Relaxed structures from a DFT study of COH adsorbed on Mo/Si-terminated tetragonal MoSi2(110)

They can include metastable forms and reference structures, such as a clean host or a free molecule. Learned potentials proposed many of the starting structures, and made any amorphous part.

A slab (CHMo28OSi56), relaxed in rev-vdW-DF2 with the first 42 atoms held:
87
Lattice="12.0174 0 0 -6.0044 10.4182 0 0 0 22.5" pbc="T T F"
Si 10.746 0.245 6
Mo 8.155 0.744 6
Si 5.564 1.243 6
Si 3.021 1.733 6
Mo 0.43 2.232 6
Si 9.857 2.732 6
Si 7.314 3.222 6
Mo 4.723 3.721 6
Si 2.132 4.22 6
Si -0.411 4.71 6
Mo -3.002 5.209 6
Si 6.424 5.708 6
Si 3.881 6.198 6
Mo 1.29 6.697 6
Si -1.301 7.197 6
Si -3.844 7.686 6
Mo 5.583 8.186 6
Si 2.992 8.685 6
Si 0.449 9.175 6
Mo -2.142 9.674 6
Si -4.733 10.173 6
Mo 0 0 8.274
Si 9.426 0.499 8.274
Si 6.884 0.989 8.274
Mo 4.293 1.488 8.274
Si 1.702 1.988 8.274
Si -0.841 2.477 8.274
Mo 8.585 2.977 8.274
Si 5.994 3.476 8.274
Si 3.451 3.966 8.274
Mo 0.86 4.465 8.274
Si -1.731 4.964 8.274
Si 7.744 5.454 8.274
Mo 5.153 5.953 8.274
Si 2.562 6.452 8.274
Si 0.019 6.942 8.274
Mo -2.572 7.441 8.274
Si 6.854 7.941 8.274
Si 4.312 8.431 8.274
Mo 1.721 8.93 8.274
Si -0.871 9.429 8.274
Si -3.413 9.919 8.274
Mo 8.155 0.741 10.517
Mo 0.431 2.227 10.522
Si 7.33 3.218 10.536
Si 2.116 4.224 10.538
Mo -3.003 5.215 10.521
Mo 1.291 6.701 10.518
Mo 5.584 8.195 10.5
Mo -2.143 9.665 10.5
Si 10.745 0.243 10.571
Si 5.564 1.235 10.585
Si 3.02 1.727 10.584
Si 9.864 2.73 10.568
Mo 4.722 3.721 10.565
Si -0.419 4.712 10.567
Si 6.427 5.715 10.584
Si 3.882 6.205 10.584
Si -1.299 7.199 10.571
Si -3.848 7.689 10.565
Si 2.996 8.684 10.564
Si 0.446 9.177 10.565
Si -4.729 10.171 10.565
Mo 4.295 1.499 12.744
Mo 8.6 2.974 12.712
Mo 0.842 4.469 12.711
Mo 5.152 5.942 12.744
Mo -2.573 7.469 12.716
Mo 1.722 8.929 12.711
Mo 6.014 10.393 12.716
Si 9.401 0.501 12.825
Si -0.803 2.464 12.84
Si 6.121 3.453 12.803
Si 3.324 3.989 12.819
Si -1.77 4.977 12.84
Si 0.046 6.942 12.825
Si 6.818 7.92 12.798
Si 4.339 8.4 12.798
Si -0.897 9.46 12.798
Si -3.376 9.942 12.798
Si 6.931 0.978 12.857
Si 1.657 1.985 12.86
Si 7.79 5.458 12.863
Si 2.516 6.462 12.853
C 4.727 3.722 14.013
O 4.671 3.736 15.394
H 5.561 3.56 15.756

A slab (CHMo28OSi56), relaxed in rev-vdW-DF2 with the first 42 atoms held:
87
Lattice="12.0174 0 0 -6.0044 10.4182 0 0 0 22.5" pbc="T T F"
Si 10.746 0.245 6
Mo 8.155 0.744 6
Si 5.564 1.243 6
Si 3.021 1.733 6
Mo 0.43 2.232 6
Si 9.857 2.732 6
Si 7.314 3.222 6
Mo 4.723 3.721 6
Si 2.132 4.22 6
Si -0.411 4.71 6
Mo -3.002 5.209 6
Si 6.424 5.708 6
Si 3.881 6.198 6
Mo 1.29 6.697 6
Si -1.301 7.197 6
Si -3.844 7.686 6
Mo 5.583 8.186 6
Si 2.992 8.685 6
Si 0.449 9.175 6
Mo -2.142 9.674 6
Si -4.733 10.173 6
Mo 0 0 8.274
Si 9.426 0.499 8.274
Si 6.884 0.989 8.274
Mo 4.293 1.488 8.274
Si 1.702 1.988 8.274
Si -0.841 2.477 8.274
Mo 8.585 2.977 8.274
Si 5.994 3.476 8.274
Si 3.451 3.966 8.274
Mo 0.86 4.465 8.274
Si -1.731 4.964 8.274
Si 7.744 5.454 8.274
Mo 5.153 5.953 8.274
Si 2.562 6.452 8.274
Si 0.019 6.942 8.274
Mo -2.572 7.441 8.274
Si 6.854 7.941 8.274
Si 4.312 8.431 8.274
Mo 1.721 8.93 8.274
Si -0.871 9.429 8.274
Si -3.413 9.919 8.274
Mo 8.152 0.728 10.508
Mo 0.434 2.249 10.508
Mo 4.726 3.719 10.522
Mo 9.009 5.207 10.541
Mo 1.29 6.697 10.512
Mo 5.587 8.187 10.537
Mo -2.145 9.675 10.521
Si 10.741 0.255 10.558
Si 5.562 1.234 10.564
Si 3.024 1.742 10.565
Si 9.862 2.721 10.557
Si 7.312 3.197 10.562
Si 2.137 4.224 10.562
Si -0.416 4.717 10.576
Si 6.433 5.704 10.583
Si 3.891 6.199 10.574
Si -1.31 7.196 10.574
Si -3.849 7.689 10.578
Si 2.996 8.677 10.575
Si 0.444 9.17 10.561
Si -4.73 10.198 10.561
Mo -0.024 0.059 12.709
Mo 4.294 1.489 12.715
Mo 8.612 2.914 12.709
Mo 0.877 4.493 12.714
Mo 5.196 5.934 12.744
Mo -2.616 7.463 12.745
Mo 1.704 8.901 12.713
Si 9.395 0.444 12.821
Si 6.909 0.97 12.813
Si 1.677 2.006 12.814
Si -0.809 2.529 12.82
Si 5.971 3.431 12.846
Si 3.488 3.992 12.822
Si 7.775 5.209 12.82
Si 2.574 6.44 12.798
Si 0.008 6.955 12.798
Si 6.834 8.186 12.79
Si -0.904 9.403 12.82
Si -3.386 9.967 12.849
Si -1.732 4.944 12.873
Si 4.314 8.449 12.876
C 7.289 6.702 13.797
O 7.298 6.654 15.201
H 6.912 7.485 15.543

A slab (CHMo28OSi56), relaxed in rev-vdW-DF2 with the first 42 atoms held:
87
Lattice="12.0174 0 0 -6.0044 10.4182 0 0 0 22.5" pbc="T T F"
Si 10.746 0.245 6
Mo 8.155 0.744 6
Si 5.564 1.243 6
Si 3.021 1.733 6
Mo 0.43 2.232 6
Si 9.857 2.732 6
Si 7.314 3.222 6
Mo 4.723 3.721 6
Si 2.132 4.22 6
Si -0.411 4.71 6
Mo -3.002 5.209 6
Si 6.424 5.708 6
Si 3.881 6.198 6
Mo 1.29 6.697 6
Si -1.301 7.197 6
Si -3.844 7.686 6
Mo 5.583 8.186 6
Si 2.992 8.685 6
Si 0.449 9.175 6
Mo -2.142 9.674 6
Si -4.733 10.173 6
Mo 0 0 8.274
Si 9.426 0.499 8.274
Si 6.884 0.989 8.274
Mo 4.293 1.488 8.274
Si 1.702 1.988 8.274
Si -0.841 2.477 8.274
Mo 8.585 2.977 8.274
Si 5.994 3.476 8.274
Si 3.451 3.966 8.274
Mo 0.86 4.465 8.274
Si -1.731 4.964 8.274
Si 7.744 5.454 8.274
Mo 5.153 5.953 8.274
Si 2.562 6.452 8.274
Si 0.019 6.942 8.274
Mo -2.572 7.441 8.274
Si 6.854 7.941 8.274
Si 4.312 8.431 8.274
Mo 1.721 8.93 8.274
Si -0.871 9.429 8.274
Si -3.413 9.919 8.274
Mo 8.155 0.741 10.518
Mo 0.431 2.227 10.521
Si 7.329 3.218 10.538
Si 2.115 4.223 10.536
Mo -3.003 5.214 10.522
Mo 1.29 6.7 10.517
Mo 5.584 8.195 10.5
Mo -2.143 9.664 10.5
Si 10.745 0.242 10.571
Si 5.564 1.236 10.584
Si 3.019 1.726 10.584
Si 9.864 2.73 10.567
Mo 4.724 3.72 10.565
Si -0.419 4.711 10.568
Si 6.426 5.714 10.584
Si 3.881 6.206 10.584
Si -1.3 7.199 10.571
Si -3.848 7.689 10.565
Si 2.995 8.683 10.565
Si 0.445 9.176 10.564
Si -4.729 10.17 10.565
Mo 4.293 1.498 12.743
Mo 8.603 2.973 12.711
Mo 0.845 4.468 12.712
Mo 5.149 5.942 12.743
Mo -2.573 7.467 12.716
Mo 1.72 8.931 12.711
Mo 6.014 10.39 12.716
Si 9.4 0.5 12.825
Si -0.802 2.464 12.84
Si 6.121 3.453 12.82
Si 3.324 3.989 12.803
Si -1.769 4.978 12.84
Si 0.045 6.941 12.826
Si 6.817 7.918 12.798
Si 4.338 8.399 12.798
Si -0.898 9.46 12.797
Si -3.377 9.941 12.798
Si 6.93 0.98 12.853
Si 1.656 1.983 12.863
Si 7.789 5.457 12.86
Si 2.515 6.464 12.856
C 4.717 3.717 14.013
O 4.775 3.701 15.394
H 3.884 3.87 15.757
